Relaxed crystal structures

Ti8CO4 (P-4m2), relaxed in r2SCAN+rVV10:
{"group": "P-4m2", "cell": {"a": 4.221, "c": 8.345}, "sites": [["Ti", "2e", 0, 0, 0.2504], ["Ti", "2f", 0.5, 0.5, 0.2561], ["Ti", "2g", 0, 0.5, 0.0029], ["Ti", "2g", 0, 0.5, 0.5008], ["C", "1a", 0, 0, 0], ["O", "1b", 0.5, 0.5, 0], ["O", "1c", 0.5, 0.5, 0.5], ["O", "2g", 0, 0.5, 0.2509]]}

Ti5Rh6In (P2/m), relaxed in r2SCAN+rVV10:
{"group": "P2/m", "cell": {"a": 4.505, "b": 5.934, "c": 6.803, "beta": 100.79}, "sites": [["Ti", "1a", 0, 0, 0], ["Ti", "2m", 0.3121, 0, 0.6739], ["Ti", "2n", 0.3179, 0.5, 0.6728], ["Rh", "2j", 0.5, 0.2418, 0], ["Rh", "4o", 0.1997, 0.2491, 0.3527], ["In", "1b", 0, 0.5, 0]]}

Ti6AuZn (Pm-3), relaxed in r2SCAN+rVV10:
{"group": "Pm-3", "cell": {"a": 5.053}, "sites": [["Ti", "6f", 0.2502, 0, 0.5], ["Au", "1a", 0, 0, 0], ["Zn", "1b", 0.5, 0.5, 0.5]]}

Ti4AlGe7 (I-4m2), relaxed in r2SCAN+rVV10:
{"group": "I-4m2", "cell": {"a": 3.659, "c": 28.276}, "sites": [["Ti", "4e", 0, 0, 0.1773], ["Ti", "4f", 0, 0.5, 0.0748], ["Al", "2a", 0, 0, 0], ["Ge", "2b", 0, 0, 0.5], ["Ge", "2c", 0, 0.5, 0.25], ["Ge", "2d", 0, 0.5, 0.75], ["Ge", "4e", 0, 0, 0.3457], ["Ge", "4f", 0, 0.5, 0.5902]]}

Ti2VIn (P4/mmm), relaxed in r2SCAN+rVV10:
{"group": "P4/mmm", "cell": {"a": 3.283, "c": 6.382}, "sites": [["Ti", "2g", 0, 0, 0.2181], ["V", "1c", 0.5, 0.5, 0], ["In", "1d", 0.5, 0.5, 0.5]]}

Ti2VIn (Cmcm), relaxed in r2SCAN+rVV10:
{"group": "Cmcm", "cell": {"a": 6.094, "b": 9.783, "c": 4.673}, "sites": [["In", "4c", 0, 0.1675, 0.25], ["V", "4c", 0, 0.6353, 0.25], ["Ti", "8g", 0.2449, 0.9097, 0.25]]}

Ti6AuGa (Pm-3), relaxed in r2SCAN+rVV10:
{"group": "Pm-3", "cell": {"a": 5.058}, "sites": [["Ti", "6f", 0.2486, 0, 0.5], ["Au", "1a", 0, 0, 0], ["Ga", "1b", 0.5, 0.5, 0.5]]}

Ti5Rh6In (P-3m1), relaxed in r2SCAN+rVV10:
{"group": "P-3m1", "cell": {"a": 4.347, "c": 11.03}, "sites": [["In", "1a", 0, 0, 0], ["Ti", "1b", 0, 0, 0.5], ["Ti", "2d", "1/3", "2/3", 0.8355], ["Ti", "2d", "1/3", "2/3", 0.3414], ["Rh", "2d", "1/3", "2/3", 0.1169], ["Rh", "2c", 0, 0, 0.2613], ["Rh", "2d", "1/3", "2/3", 0.5901]]}
